Relaxed structures from a DFT study of these cases:
- AlCl3 adsorbed on a full inhibitor layer of butanethiol (bound by BuSH → C4H9S* + ½ H2; 5.7 per nm²) on bare Ru(0001)
- the reaction [C4H9S]* + AlCl3 → Cl* + [C4H9S]AlCl2 at a full inhibitor layer of butanethiol (bound by BuSH → C4H9S* + ½ H2; 5.7 per nm²) on bare Ru(0001)
- AlCl3 adsorbed on a full inhibitor layer of butanethiol (bound by BuSH → C4H9S* + ½ H2; 5.7 per nm²), less one molecule per cell, on bare Ru(0001)
- the reaction [C4H9S]* + AlCl3 → Cl* + [C4H9S]AlCl2* at a full inhibitor layer of butanethiol (bound by BuSH → C4H9S* + ½ H2; 5.7 per nm²), less one molecule per cell, on bare Ru(0001)

They can include metastable forms and reference structures, such as a clean host or a free molecule. Learned potentials proposed many of the starting structures, and made any amorphous part.

A slab (C36H81Ru100S9), relaxed in r2SCAN+rVV10 with the first 50 atoms held:
226
Lattice="13.485 0 0 -6.7425 11.6784 0 0 0 27.5" pbc="T T F"
Ru 0 1.557 6
Ru 2.697 1.557 6
Ru 5.394 1.557 6
Ru 8.091 1.557 6
Ru 10.788 1.557 6
Ru -1.349 3.893 6
Ru 1.348 3.893 6
Ru 4.045 3.893 6
Ru 6.742 3.893 6
Ru 9.439 3.893 6
Ru -2.697 6.229 6
Ru 0 6.229 6
Ru 2.697 6.229 6
Ru 5.394 6.229 6
Ru 8.091 6.229 6
Ru -4.046 8.564 6
Ru -1.349 8.564 6
Ru 1.348 8.564 6
Ru 4.045 8.564 6
Ru 6.742 8.564 6
Ru -5.394 10.9 6
Ru -2.697 10.9 6
Ru 0 10.9 6
Ru 2.697 10.9 6
Ru 5.394 10.9 6
Ru 1.348 0.779 8.126
Ru 4.045 0.779 8.126
Ru 6.742 0.779 8.126
Ru 9.439 0.779 8.126
Ru 12.136 0.779 8.126
Ru 0 3.114 8.126
Ru 2.697 3.114 8.126
Ru 5.394 3.114 8.126
Ru 8.091 3.114 8.126
Ru 10.788 3.114 8.126
Ru -1.349 5.45 8.126
Ru 1.348 5.45 8.126
Ru 4.045 5.45 8.126
Ru 6.742 5.45 8.126
Ru 9.439 5.45 8.126
Ru -2.697 7.786 8.126
Ru 0 7.786 8.126
Ru 2.697 7.786 8.126
Ru 5.394 7.786 8.126
Ru 8.091 7.786 8.126
Ru -4.046 10.121 8.126
Ru -1.349 10.121 8.126
Ru 1.348 10.121 8.126
Ru 4.045 10.121 8.126
Ru 6.742 10.121 8.126
Ru 8.089 1.547 10.25
Ru 2.695 1.559 10.239
Ru 5.405 1.561 10.248
Ru 10.781 1.564 10.24
Ru 4.043 3.892 10.229
Ru 9.452 3.891 10.248
Ru -2.692 6.234 10.231
Ru -0.007 6.218 10.231
Ru 2.69 6.223 10.242
Ru 5.392 6.235 10.232
Ru 8.094 6.23 10.245
Ru -4.041 8.576 10.242
Ru 1.354 8.551 10.237
Ru 4.048 8.563 10.23
Ru 0.001 10.911 10.238
Ru 2.711 10.891 10.234
Ru 5.389 10.903 10.248
Ru -0.002 1.557 10.252
Ru -1.364 3.889 10.261
Ru 1.352 3.88 10.25
Ru 6.731 3.897 10.255
Ru -1.363 8.563 10.253
Ru 6.747 8.569 10.269
Ru -5.36 10.891 10.282
Ru -2.718 10.901 10.252
Ru 1.312 0.807 12.327
Ru 4.067 0.784 12.291
Ru 6.758 0.8 12.288
Ru 9.44 0.768 12.298
Ru 12.176 0.767 12.321
Ru -0.023 3.15 12.334
Ru 2.699 3.116 12.325
Ru 5.4 3.087 12.324
Ru 8.047 3.091 12.294
Ru 4.058 5.41 12.282
Ru 9.437 5.435 12.316
Ru -1.342 5.453 12.312
Ru 1.34 5.476 12.298
Ru 6.784 5.451 12.296
Ru -2.681 7.749 12.334
Ru 0.009 7.789 12.307
Ru 2.71 7.759 12.307
Ru 5.417 7.756 12.326
Ru 8.061 7.781 12.321
Ru -1.292 10.112 12.307
Ru 1.353 10.14 12.3
Ru 4.045 10.108 12.31
Ru 6.742 10.124 12.306
Ru 10.758 3.073 12.359
Ru -3.998 10.195 12.6
S -4.079 8.41 14.04
S 4.006 8.555 14.021
S 0.062 9.294 14.045
S 3.926 3.965 14.126
S -0.121 4.664 14.122
S 8.098 4.798 14.128
S 0.013 0.219 14.196
S 10.171 1.674 14.278
S -2.855 11.439 14.321
H 2.743 5.836 15.027
H 2.639 1.629 15.224
H 8.042 2.431 15.246
H 6.848 6.518 15.247
H -1.129 1.961 15.332
H -2.089 4.131 15.348
H 8.39 0.714 15.494
C 8.814 1.719 15.541
H 0.633 2.128 15.489
C 3.442 5.136 15.489
C 2.961 0.672 15.633
C -0.208 1.44 15.583
C 7.567 5.78 15.609
C -1.126 4.539 15.669
H 4.364 5.675 15.73
H -1.675 6.606 15.748
H 2.465 9.064 15.729
C 3.504 8.732 15.786
H 2.084 0.065 15.854
H 8.467 6.296 15.945
C -3.907 8.65 15.861
H -1.239 8.77 15.945
C -0.202 9.094 15.853
H 4.381 10.656 15.917
H -3.162 9.444 15.958
H -0.443 11.196 16.113
H -3.474 7.717 16.232
H 3.54 7.734 16.224
H 0.442 8.265 16.154
H -5.595 9.935 16.216
H -0.617 3.809 16.295
H 6.174 4.304 16.326
H 1.925 3.939 16.403
C -1.279 5.838 16.42
H 7.547 8.24 16.456
H 5.41 9.37 16.524
C 4.376 9.733 16.507
C -5.173 9.006 16.611
C 0.049 10.369 16.633
H 1.12 10.595 16.634
H 4.626 1.57 16.661
C 2.837 4.47 16.702
C 7.003 4.912 16.712
H -0.294 6.183 16.754
C 3.845 0.824 16.86
C 9.387 2.023 16.912
H 9.724 3.068 16.94
H 12.322 0.165 17.008
C -0.302 0.83 16.966
H -2.378 11.559 17.04
H 10.283 1.411 17.075
H 3.528 3.721 17.103
H 7.771 4.213 17.055
H 0.577 0.219 17.179
H -3.237 5.609 17.302
H 1.903 6.301 17.323
H 5.794 6.494 17.524
C -2.191 5.64 17.636
H 7.436 2.226 17.824
C 2.519 5.511 17.772
H 2.467 2.085 17.943
H -1.373 2.456 17.877
H 0.368 2.634 17.922
C 6.534 5.769 17.886
C 3.899 10.02 17.932
H 2.938 10.544 17.888
C -0.441 1.906 18.042
H -1.509 9.921 18.044
H 8.214 0.689 18.117
C 3.066 1.189 18.121
C 8.405 1.764 18.051
H -1.995 4.657 18.079
H 3.453 5.994 18.075
C -4.852 9.127 18.101
C -0.47 10.272 18.07
H -4.094 9.908 18.241
H 2.35 0.39 18.336
H 7.381 6.361 18.254
H -2.104 7.711 18.288
H -4.381 8.195 18.434
H 4.598 10.719 18.399
H 2.939 8.154 18.498
H 0.519 8.387 18.533
H -0.505 11.277 18.498
H 6.894 10.309 18.642
H 5.094 4.36 18.679
H 0.825 4.564 18.745
C -1.999 6.707 18.704
H 4.676 8.177 18.772
C 3.769 8.784 18.813
H 6.714 8.582 18.925
C 1.814 4.953 19
C 5.946 4.951 19.025
C 0.349 9.369 18.98
C 7.42 9.412 18.971
H 4.734 2.142 19.135
H -0.999 6.636 19.135
H 1.324 9.811 19.187
C 3.96 1.397 19.337
H 9.1 3.359 19.347
C 8.931 2.278 19.384
H 2.387 4.137 19.448
H 6.685 4.258 19.433
C -0.419 1.368 19.466
H -2.723 6.602 19.516
H 4.465 0.469 19.615
H 12.259 0.651 19.635
H 9.888 1.808 19.63
H 0.523 0.861 19.685
H 5.598 5.588 19.842
H 1.681 5.724 19.763
H 3.598 9.056 19.857
H -0.154 9.21 19.936
H 7.702 9.553 20.017
H 3.387 1.735 20.203
H 8.237 2.074 20.202
H -0.539 2.176 20.192

A slab (AlC36Cl3H81Ru100S9), relaxed in r2SCAN+rVV10 with the first 50 atoms held:
230
Lattice="13.485 0 0 -6.7425 11.6784 0 0 0 30" pbc="T T F"
Ru 0 1.557 6
Ru 2.697 1.557 6
Ru 5.394 1.557 6
Ru 8.091 1.557 6
Ru 10.788 1.557 6
Ru -1.349 3.893 6
Ru 1.348 3.893 6
Ru 4.045 3.893 6
Ru 6.742 3.893 6
Ru 9.439 3.893 6
Ru -2.697 6.229 6
Ru 0 6.229 6
Ru 2.697 6.229 6
Ru 5.394 6.229 6
Ru 8.091 6.229 6
Ru -4.046 8.564 6
Ru -1.349 8.564 6
Ru 1.348 8.564 6
Ru 4.045 8.564 6
Ru 6.742 8.564 6
Ru -5.394 10.9 6
Ru -2.697 10.9 6
Ru 0 10.9 6
Ru 2.697 10.9 6
Ru 5.394 10.9 6
Ru 1.348 0.779 8.126
Ru 4.045 0.779 8.126
Ru 6.742 0.779 8.126
Ru 9.439 0.779 8.126
Ru 12.136 0.779 8.126
Ru 0 3.114 8.126
Ru 2.697 3.114 8.126
Ru 5.394 3.114 8.126
Ru 8.091 3.114 8.126
Ru 10.788 3.114 8.126
Ru -1.349 5.45 8.126
Ru 1.348 5.45 8.126
Ru 4.045 5.45 8.126
Ru 6.742 5.45 8.126
Ru 9.439 5.45 8.126
Ru -2.697 7.786 8.126
Ru 0 7.786 8.126
Ru 2.697 7.786 8.126
Ru 5.394 7.786 8.126
Ru 8.091 7.786 8.126
Ru -4.046 10.121 8.126
Ru -1.349 10.121 8.126
Ru 1.348 10.121 8.126
Ru 4.045 10.121 8.126
Ru 6.742 10.121 8.126
Ru 8.099 1.543 10.212
Ru 2.68 1.578 10.223
Ru 5.406 1.553 10.219
Ru 10.796 1.551 10.213
Ru -1.348 3.882 10.243
Ru 9.45 3.897 10.237
Ru -2.697 6.238 10.212
Ru -0.007 6.228 10.23
Ru 8.084 6.229 10.237
Ru 1.355 8.55 10.239
Ru -4.037 8.575 10.242
Ru 4.05 8.557 10.231
Ru -2.705 10.891 10.224
Ru 2.71 10.898 10.226
Ru -0.014 1.544 10.274
Ru 1.358 3.889 10.251
Ru 4.056 3.89 10.269
Ru 6.723 3.904 10.259
Ru 2.702 6.221 10.258
Ru 5.406 6.221 10.276
Ru -1.359 8.586 10.28
Ru 6.737 8.562 10.261
Ru -5.363 10.887 10.276
Ru -0.014 10.87 10.259
Ru 5.403 10.921 10.273
Ru 4.018 0.839 12.229
Ru 6.782 0.788 12.245
Ru 8.116 3.088 12.25
Ru 1.328 0.797 12.308
Ru 9.453 0.776 12.261
Ru 5.42 3.032 12.338
Ru 2.716 3.123 12.346
Ru 10.789 3.122 12.306
Ru 0.006 3.153 12.318
Ru 4.034 5.414 12.343
Ru 9.437 5.41 12.27
Ru -1.374 5.457 12.293
Ru 1.317 5.474 12.299
Ru -2.692 7.733 12.324
Ru 0.011 7.791 12.314
Ru 2.708 7.773 12.311
Ru 5.402 7.779 12.335
Ru 8.038 7.768 12.312
Ru 1.377 10.132 12.3
Ru 4.03 10.107 12.293
Ru 6.753 10.104 12.307
Ru 6.779 5.443 12.431
Ru 12.173 0.744 12.534
Ru -4.041 10.117 12.534
Ru -1.297 10.14 12.597
S -4.082 8.346 14.03
S 3.977 8.638 14.028
S -2.764 11.297 14.049
S 10.548 1.638 14.08
S -0.172 4.679 14.062
S 0.201 9.228 14.08
S 0.239 0.13 14.215
S 8.234 4.642 14.159
Cl 6.419 1.795 14.329
S 3.481 4.334 14.384
Al 5.742 4.918 14.739
H 10.027 5.793 15.168
H 1.663 5.671 15.259
H 0.952 2.069 15.391
H 9.301 0.225 15.52
H 8.675 1.878 15.506
C 0.181 1.335 15.635
C 9.579 1.274 15.629
H -0.793 1.814 15.557
C 2.659 5.434 15.624
C 9.051 5.532 15.571
H 3.257 6.342 15.579
H -1.666 3.875 15.705
H 8.434 6.422 15.653
H 2.659 9.628 15.701
C -0.726 4.426 15.797
C -3.712 8.507 15.833
C 3.589 9.063 15.78
Cl 5.79 6.774 15.922
C 0.022 9.109 15.913
H -2.912 9.235 15.87
H 4.782 10.815 15.89
C -3.065 11.52 15.865
H -4.051 11.082 15.996
H -3.287 7.55 16.129
H -0.966 8.678 16.084
H 2.902 1.83 16.212
H 4.65 1.752 16.173
H 0.018 3.767 16.239
H 0.767 8.361 16.199
H -0.371 11.209 16.177
H -1.762 6.233 16.341
H 3.404 8.124 16.301
H 5.639 9.349 16.319
H -5.435 9.721 16.299
H -2.334 10.873 16.347
C 4.686 9.87 16.434
C 3.761 1.218 16.499
H -0.022 6.337 16.482
Cl 6.088 3.742 16.619
C -0.873 5.672 16.643
H 1.257 10.741 16.556
H 7.881 8.046 16.729
C -4.887 8.869 16.715
C 0.218 10.42 16.652
H 8.574 3.843 16.822
C 10.275 1.558 16.94
H 10.692 2.568 16.932
C 9.127 4.778 16.892
C 0.377 0.703 16.997
C 2.688 4.843 17.018
H 1.359 0.237 17.068
H 11.116 0.877 17.081
H 1.904 4.087 17.129
H 10.168 4.522 17.094
H 6.397 11.578 17.129
H 3.641 4.337 17.179
H 7.533 5.857 17.825
H 1.619 6.511 17.871
H 3.369 6.638 17.888
C 4.409 10.127 17.917
C 3.817 0.988 18.018
H -0.74 2.228 18.029
H 8.519 2.186 18.014
H 0.985 2.507 17.988
H 3.453 10.647 18.017
H 8.796 0.47 18.073
C 9.308 1.436 18.118
C 0.229 1.728 18.122
C -0.947 5.291 18.124
C 8.57 5.597 18.054
C 2.542 5.947 18.057
H 9.123 6.537 18.122
C -4.41 9.166 18.137
C -0.136 10.295 18.138
H 4.699 0.377 18.223
H -1.131 9.842 18.234
H -3.872 10.116 18.152
H 2.963 0.375 18.318
H -1.697 4.505 18.265
H 5.159 10.828 18.29
H 0.008 4.843 18.414
H -3.673 8.413 18.436
H 5.199 8.192 18.52
H 1.146 8.562 18.48
H -0.216 11.3 18.562
H 4.698 2.864 18.667
H 2.945 2.805 18.82
H -2.251 6.879 18.796
H 3.465 8.364 18.767
C 4.414 8.893 18.81
H 7.165 9.896 18.847
C 3.856 2.217 18.91
H -0.535 7.266 18.911
C -1.268 6.466 19.03
C 0.877 9.506 18.957
C 7.937 9.185 19.145
H 1.798 10.076 19.086
H 7.47 8.2 19.215
H 8.043 3.962 19.371
C 8.637 4.878 19.391
C 0.361 1.138 19.519
C 10.008 1.581 19.462
H 10.596 2.501 19.5
C 2.58 5.483 19.505
H 10.693 0.748 19.638
H 9.664 4.608 19.65
H 13.076 0.388 19.711
H 1.331 0.657 19.662
H 1.792 4.756 19.723
H 3.536 5.01 19.735
H 4.578 9.172 19.854
H 3.945 1.915 19.957
H 0.492 9.275 19.952
H -1.273 6.172 20.082
H -5.199 9.468 20.141
H 8.25 5.508 20.195
H 2.448 6.326 20.188
H 9.294 1.611 20.287
H 0.26 1.915 20.28

A slab (C32ClH72Ru100S8), relaxed in r2SCAN+rVV10 with the first 50 atoms held:
213
Lattice="13.485 0 0 -6.7425 11.6784 0 0 0 30" pbc="T T F"
Ru 0 1.557 6
Ru 2.697 1.557 6
Ru 5.394 1.557 6
Ru 8.091 1.557 6
Ru 10.788 1.557 6
Ru -1.349 3.893 6
Ru 1.348 3.893 6
Ru 4.045 3.893 6
Ru 6.742 3.893 6
Ru 9.439 3.893 6
Ru -2.697 6.229 6
Ru 0 6.229 6
Ru 2.697 6.229 6
Ru 5.394 6.229 6
Ru 8.091 6.229 6
Ru -4.046 8.564 6
Ru -1.349 8.564 6
Ru 1.348 8.564 6
Ru 4.045 8.564 6
Ru 6.742 8.564 6
Ru -5.394 10.9 6
Ru -2.697 10.9 6
Ru 0 10.9 6
Ru 2.697 10.9 6
Ru 5.394 10.9 6
Ru 1.348 0.779 8.126
Ru 4.045 0.779 8.126
Ru 6.742 0.779 8.126
Ru 9.439 0.779 8.126
Ru 12.136 0.779 8.126
Ru 0 3.114 8.126
Ru 2.697 3.114 8.126
Ru 5.394 3.114 8.126
Ru 8.091 3.114 8.126
Ru 10.788 3.114 8.126
Ru -1.349 5.45 8.126
Ru 1.348 5.45 8.126
Ru 4.045 5.45 8.126
Ru 6.742 5.45 8.126
Ru 9.439 5.45 8.126
Ru -2.697 7.786 8.126
Ru 0 7.786 8.126
Ru 2.697 7.786 8.126
Ru 5.394 7.786 8.126
Ru 8.091 7.786 8.126
Ru -4.046 10.121 8.126
Ru -1.349 10.121 8.126
Ru 1.348 10.121 8.126
Ru 4.045 10.121 8.126
Ru 6.742 10.121 8.126
Ru 2.703 1.561 10.242
Ru 8.091 1.553 10.242
Ru 10.793 1.557 10.219
Ru 1.359 3.887 10.249
Ru 4.049 3.89 10.232
Ru 6.742 3.895 10.242
Ru -2.695 6.227 10.248
Ru -0.005 6.224 10.231
Ru 2.696 6.24 10.231
Ru 5.403 6.227 10.24
Ru 1.356 8.556 10.242
Ru 4.052 8.563 10.232
Ru 6.744 8.557 10.25
Ru -5.388 10.885 10.233
Ru -2.691 10.888 10.225
Ru 2.708 10.9 10.233
Ru -0.018 1.542 10.26
Ru 5.404 1.537 10.259
Ru -1.358 3.876 10.252
Ru 9.438 3.893 10.256
Ru 8.089 6.226 10.25
Ru -4.04 8.562 10.253
Ru -1.345 8.582 10.274
Ru -0.013 10.895 10.282
Ru 5.393 10.911 10.285
Ru 1.332 0.765 12.274
Ru 4.032 0.788 12.304
Ru 6.796 0.833 12.329
Ru 9.434 0.751 12.282
Ru 0.034 3.14 12.316
Ru 2.684 3.086 12.315
Ru 5.38 3.13 12.296
Ru 8.053 3.12 12.298
Ru 10.761 3.151 12.316
Ru -1.353 5.447 12.315
Ru 4.038 5.44 12.289
Ru 9.436 5.445 12.282
Ru 1.316 5.453 12.289
Ru 6.753 5.466 12.279
Ru -2.726 7.727 12.327
Ru 5.429 7.745 12.332
Ru 0.018 7.762 12.314
Ru 2.71 7.758 12.321
Ru -4.033 10.12 12.293
Ru 1.353 10.124 12.302
Ru 4.031 10.102 12.319
Ru 6.808 10.086 12.308
Ru 8.086 7.734 12.35
Ru 12.196 0.753 12.556
Ru -1.319 10.108 12.582
S 10.619 1.627 13.987
S 4.069 3.963 14.044
S 4.079 8.537 14.012
S 0.054 4.666 14.071
S 0.205 9.228 14.063
S -2.876 10.946 14.074
S 0.217 0.01 14.156
S -4.045 7.352 14.25
Cl 7.228 2.228 14.456
H 9.105 4.9 14.612
C 9.559 5.725 15.177
H -2.852 5.533 15.25
H 0.326 2 15.44
H 1.859 1.128 15.487
H 1.674 11.189 15.543
C 0.777 1.023 15.611
H 5.713 4.759 15.551
H -0.009 11.6 15.632
H 1.651 4.016 15.696
C 4.682 4.434 15.721
H -2.687 9.267 15.729
H 6.187 9.476 15.708
H -4.271 10.026 15.748
C 10.42 1.443 15.803
C 0.713 4.574 15.783
H 1.649 6.5 15.849
H 6.287 7.737 15.826
C 4.29 8.503 15.844
C -3.196 10.232 15.756
H 9.335 1.448 15.931
C 0.39 9.527 15.875
H 10.81 0.45 16.041
H 4.085 5.298 16.028
H 10.819 3.515 16.144
C 0.756 10.977 16.102
H 3.836 7.566 16.176
C 5.756 8.611 16.222
H 1.171 8.828 16.184
H 3.7 9.34 16.231
H 5.107 2.422 16.316
H -0.005 3.984 16.357
C 0.913 5.927 16.427
H 7.847 6.071 16.44
H -0.025 6.494 16.387
H -0.549 9.238 16.357
C 8.912 5.832 16.548
H -1.333 2.456 16.558
C 11.066 2.552 16.604
C 4.609 3.305 16.727
C 0.406 0.409 16.944
H 3.561 3.03 16.903
H -1.744 11.345 16.898
H 3.379 0.319 16.978
H 12.807 0.253 16.996
H 8.955 4.836 17.012
H -5.886 11.093 17.031
C -2.797 11.061 16.958
H -4.074 7.851 17.052
H -2.81 6.699 17.414
C -3.897 6.851 17.457
H 7.695 0.801 17.603
C 0.913 11.384 17.568
C 5.974 8.733 17.729
H 3.056 11.096 17.742
H 6.314 3.974 17.844
H 2.314 5.215 17.901
C 1.358 5.753 17.878
H 7.047 8.862 17.909
H 0.441 2.281 18.01
C 5.267 3.713 18.042
C 0.852 1.272 18.122
H 1.94 1.392 18.093
C 10.61 2.545 18.061
H 9.522 2.683 18.092
H 5.911 6.606 18.126
H 2.233 7.71 18.125
H 5.491 9.646 18.098
H 0.017 11.095 18.128
H -2.459 9.335 18.191
H -4.104 9.919 18.227
C -3.059 10.252 18.231
H 2.107 9.727 18.316
C 2.141 10.815 18.267
H -2.307 4.606 18.42
H 4.79 4.623 18.421
H 0.636 5.113 18.397
H 4.387 7.426 18.449
H 10.802 1.561 18.503
C 5.472 7.528 18.514
C 1.491 7.076 18.614
H 0.543 7.621 18.617
H 5.658 1.702 18.734
C 11.298 3.624 18.886
C 9.112 6.781 18.9
H -1.116 3.428 18.97
H 8.037 6.953 18.967
C 5.194 2.621 19.096
H 4.156 2.389 19.344
H 9.314 5.799 19.334
H 2.219 11.187 19.291
H 12.826 0.605 19.526
C 0.43 0.683 19.461
H -3.877 7.529 19.523
C -2.775 10.989 19.531
H 3.362 0.214 19.615
H 5.728 7.603 19.573
H -1.727 11.288 19.603
H -5.903 11.356 19.591
H 1.805 6.937 19.65
H 10.893 3.681 19.898
H 5.699 2.914 20.019
H 0.772 1.295 20.298
H -3.001 10.357 20.393

A molecule (AlC4Cl2H9S), relaxed in r2SCAN+rVV10:
17
AlC4Cl2H9S
C 0.29 -0.248 2.42
C -0.088 -0.027 0.962
C 1.073 0.516 0.14
C 0.741 0.785 -1.319
S 0.48 -0.762 -2.295
H 1.113 -0.961 2.507
H 0.61 0.685 2.889
H -0.551 -0.638 2.995
H -0.933 0.665 0.894
H -0.424 -0.975 0.528
H 1.406 1.465 0.578
H 1.924 -0.17 0.201
H 1.571 1.282 -1.821
H -0.137 1.424 -1.413
Al -1.656 -0.944 -2.373
Cl -2.489 -2.65 -3.218
Cl -2.929 0.554 -1.676

A slab (AlC36Cl3H81Ru100S9), relaxed in r2SCAN+rVV10 with the first 50 atoms held:
230
Lattice="13.485 0 0 -6.7425 11.6784 0 0 0 30" pbc="T T F"
Ru 0 1.557 6
Ru 2.697 1.557 6
Ru 5.394 1.557 6
Ru 8.091 1.557 6
Ru 10.788 1.557 6
Ru -1.349 3.893 6
Ru 1.348 3.893 6
Ru 4.045 3.893 6
Ru 6.742 3.893 6
Ru 9.439 3.893 6
Ru -2.697 6.229 6
Ru 0 6.229 6
Ru 2.697 6.229 6
Ru 5.394 6.229 6
Ru 8.091 6.229 6
Ru -4.046 8.564 6
Ru -1.349 8.564 6
Ru 1.348 8.564 6
Ru 4.045 8.564 6
Ru 6.742 8.564 6
Ru -5.394 10.9 6
Ru -2.697 10.9 6
Ru 0 10.9 6
Ru 2.697 10.9 6
Ru 5.394 10.9 6
Ru 1.348 0.779 8.126
Ru 4.045 0.779 8.126
Ru 6.742 0.779 8.126
Ru 9.439 0.779 8.126
Ru 12.136 0.779 8.126
Ru 0 3.114 8.126
Ru 2.697 3.114 8.126
Ru 5.394 3.114 8.126
Ru 8.091 3.114 8.126
Ru 10.788 3.114 8.126
Ru -1.349 5.45 8.126
Ru 1.348 5.45 8.126
Ru 4.045 5.45 8.126
Ru 6.742 5.45 8.126
Ru 9.439 5.45 8.126
Ru -2.697 7.786 8.126
Ru 0 7.786 8.126
Ru 2.697 7.786 8.126
Ru 5.394 7.786 8.126
Ru 8.091 7.786 8.126
Ru -4.046 10.121 8.126
Ru -1.349 10.121 8.126
Ru 1.348 10.121 8.126
Ru 4.045 10.121 8.126
Ru 6.742 10.121 8.126
Ru 2.69 1.57 10.243
Ru 5.4 1.556 10.23
Ru 8.097 1.555 10.25
Ru 10.783 1.561 10.232
Ru -2.699 6.234 10.225
Ru -0.006 6.217 10.228
Ru 8.083 6.233 10.242
Ru -4.045 8.574 10.234
Ru 1.353 8.553 10.237
Ru 4.049 8.563 10.232
Ru -2.718 10.894 10.242
Ru 2.707 10.897 10.234
Ru 5.389 10.908 10.248
Ru -0.004 1.555 10.255
Ru -1.357 3.887 10.251
Ru 1.36 3.879 10.256
Ru 4.05 3.894 10.263
Ru 6.737 3.904 10.252
Ru 9.453 3.89 10.252
Ru 2.693 6.222 10.25
Ru 5.391 6.236 10.254
Ru -1.358 8.563 10.252
Ru 6.745 8.569 10.266
Ru -5.364 10.891 10.279
Ru 0.004 10.91 10.253
Ru 1.313 0.801 12.326
Ru 4.039 0.762 12.26
Ru 6.743 0.798 12.294
Ru 9.448 0.775 12.297
Ru 12.171 0.764 12.337
Ru 5.4 3.039 12.297
Ru -0.012 3.14 12.325
Ru 8.105 3.151 12.298
Ru -1.365 5.449 12.306
Ru 4.042 5.42 12.322
Ru 9.474 5.442 12.261
Ru 1.326 5.467 12.297
Ru 6.777 5.467 12.321
Ru -2.674 7.749 12.322
Ru 0.012 7.786 12.306
Ru 2.703 7.767 12.304
Ru 5.415 7.774 12.323
Ru 8.059 7.768 12.312
Ru -1.297 10.108 12.318
Ru 1.358 10.13 12.302
Ru 4.039 10.108 12.303
Ru 6.738 10.125 12.309
Ru 2.733 3.126 12.357
Ru 10.762 3.095 12.355
Ru -4.015 10.168 12.564
S -4.062 8.387 14.016
S 3.983 8.574 14.018
S 0.078 9.283 14.048
S -0.179 4.642 14.087
S 0.043 0.171 14.183
S 10.293 1.654 14.246
S 7.666 4.522 14.27
S -2.892 11.363 14.272
S 3.598 4.37 14.391
Cl 5.874 2.062 14.552
H 9.761 5.537 14.912
H 1.819 5.803 15.158
H 8.4 0.814 15.429
H 2.9 1.623 15.359
H -1.058 1.882 15.4
C 8.788 5.453 15.411
H 0.715 2.014 15.528
H -1.996 4.128 15.532
Al 5.682 4.252 15.503
H 8.327 6.436 15.45
C -0.14 1.343 15.626
C 9.06 1.657 15.633
H 8.461 2.563 15.574
C 2.689 5.368 15.646
H 2.553 9.5 15.619
C 3.023 0.581 15.663
C -0.983 4.479 15.74
C 3.454 8.896 15.743
H 2.044 0.121 15.77
C -3.822 8.63 15.827
H 3.398 6.156 15.879
C -0.087 9.08 15.869
H -3.074 9.423 15.887
H -1.083 8.657 16.008
H 4.705 10.571 15.991
H -5.568 9.84 16.141
H -0.511 11.154 16.102
H -0.443 3.681 16.241
Cl 5.757 6.345 16.235
H -1.692 6.45 16.222
H -3.379 7.698 16.184
H 3.195 7.936 16.186
H 0.65 8.326 16.152
H 0.025 6.223 16.488
H 7.683 8.15 16.498
H 5.447 9.066 16.512
C 4.512 9.634 16.521
C -0.948 5.733 16.585
C -5.083 8.968 16.591
C 0.073 10.388 16.617
H 1.117 10.712 16.574
H 4.816 0.92 16.803
H 1.399 4.076 16.799
H 9.716 4.135 16.843
C 8.859 4.81 16.789
C 3.848 0.434 16.931
C 2.378 4.552 16.89
H 10.346 0.584 16.966
C -0.215 0.699 16.995
C 9.769 1.511 16.965
H 3.106 3.744 16.978
H 7.978 4.187 16.953
H 12.355 0.121 17.073
H 10.503 2.317 17.084
H -2.694 11.052 17.105
H -6.137 11.672 17.147
Cl 5.634 3.353 17.5
H 8.065 6.498 17.811
C 8.91 5.818 17.928
H -3.667 6.42 17.856
H 3.106 10.419 17.94
H 8.08 0.717 18.035
H 2.988 2.086 17.992
H -1.065 2.404 17.994
H 0.687 2.373 18.004
C 4.065 9.893 17.959
C -0.201 1.743 18.112
H 8.219 2.445 18.132
H -2.128 4.817 18.133
C -1.192 5.376 18.051
H 1.718 6.199 18.122
C -4.758 9.218 18.068
H -1.322 9.715 18.11
C -0.379 10.274 18.077
H 2.161 0.573 18.248
C 3.151 1.019 18.153
C 8.807 1.526 18.15
C 2.465 5.396 18.157
H 3.445 5.881 18.16
H -4.271 10.189 18.174
H -0.405 4.688 18.373
H -4.026 8.478 18.406
H 4.772 10.58 18.432
H -0.615 11.273 18.447
H 3.129 8.004 18.473
H -1.899 7.352 18.626
H 1.048 8.709 18.581
H 6.743 9.866 18.649
H 4.856 8.047 18.777
C 3.942 8.642 18.814
H 7.055 8.157 18.937
C -1.215 6.577 18.982
C 7.504 9.152 18.967
C 0.634 9.625 19.008
H -0.226 7.029 19.06
H 1.468 10.299 19.207
C 8.828 5.16 19.297
H 4.893 1.289 19.418
C 2.317 4.588 19.44
H 7.89 4.61 19.4
C 3.908 0.82 19.458
C -0.224 1.138 19.509
C 9.516 1.397 19.491
H 3.123 3.856 19.519
H 1.368 4.047 19.48
H 9.646 4.453 19.457
H 10.022 0.434 19.587
H 10.274 2.176 19.611
H 0.641 0.495 19.683
H 12.365 0.534 19.665
H -2.694 11.436 19.678
H 3.739 8.897 19.856
H -1.53 6.293 19.988
H 0.182 9.368 19.968
H 7.758 9.376 20.005
H 8.872 5.905 20.095
H 3.362 1.263 20.293
H 8.812 1.489 20.321
H -0.217 1.918 20.274
H 2.367 5.234 20.318
